Relaxed structures: P2/c LuTaO4(11-1) on P2/c InNbO4(11-1)

1 cell of LuTaO4(11-1) on 1 of InNbO4(11-1), with [101] along [101]; the film is strained by +3.6% and +2.1% in the plane and −2.5% along its normal. The learned potential PET-MAD placed the film on the substrate, for up to three pairs of terminations. DFT then relaxed up to 6 Å on each side of the interface, with the rest of the substrate held and the rest of the film rigid, and the same atoms of each slab alone.

The strained slab of P2/c LuTaO4(11-1) alone (12 Lu, 48 O and 12 Ta atoms), relaxed in r2SCAN+rVV10:
72
Lattice="7.0076 0 0 3.2919 6.7915 0 0 0 30.72" pbc="T T F"
O 7.069 4.956 6.618
O 6.317 0.579 6.955
O 4.159 4.951 7.104
O 2.239 1.068 7.398
Lu 4.299 0.223 7.718
O 4.629 2.534 7.757
Ta 5.992 4.023 7.779
Lu 2.626 3.403 7.917
Ta 4.033 6.73 7.858
O 7.486 3.123 8.567
O 9.324 5.491 8.808
O 5.851 5.573 8.873
O 0.538 0.509 9.741
O 4.351 0.502 9.872
O 2.779 2.89 9.997
O 5.593 3.353 10.536
Lu 7.671 2.519 10.68
Ta 9.295 6.054 10.659
Ta 4.228 2.143 10.969
Lu 5.857 5.719 10.982
O 7.913 4.84 11.083
O 3.768 5.308 11.573
O 5.829 0.932 11.765
O 2.537 0.96 11.838
O 4.015 2.686 12.826
O 7.695 2.692 12.927
O 6.085 5.131 13.079
O 8.951 5.597 13.624
Ta 2.366 1.484 13.713
Lu 3.999 4.726 13.758
Lu 5.921 1.141 13.938
Ta 7.553 4.383 13.983
O 0.969 0.269 14.073
O 3.835 0.736 14.617
O 2.224 3.174 14.77
O 5.903 3.181 14.87
O 7.363 4.94 15.845
O 4.036 4.946 15.946
O 6.141 0.594 16.098
O 1.999 1.059 16.643
Ta 5.714 3.738 16.733
Lu 4.055 0.188 16.777
Lu 2.262 3.395 16.957
Ta 3.893 6.637 17.002
O 4.317 2.522 17.092
O 7.183 2.99 17.636
O 5.572 5.428 17.789
O 9.251 5.435 17.889
O 0.412 0.403 18.864
O 4.092 0.408 18.965
O 2.506 2.843 19.162
O 5.342 3.293 19.642
Ta 9.037 5.995 19.746
Lu 7.42 2.425 19.766
Lu 5.604 5.644 20.047
Ta 3.967 2.084 20.082
O 7.683 4.785 20.177
O 3.463 5.264 20.735
O 5.601 0.833 20.848
O 2.381 0.878 21.004
O 3.939 2.646 21.934
O 7.38 2.58 21.897
O 5.795 5.048 22.179
Lu 3.631 4.739 22.839
Ta 2.194 1.415 22.904
Lu 5.646 1.118 23.035
Ta 7.255 4.131 22.996
O 8.617 5.603 23.013
O 0.714 0.28 23.372
O 2.079 3.186 23.668
O 3.626 0.768 23.804
O 6.162 3.24 24.171
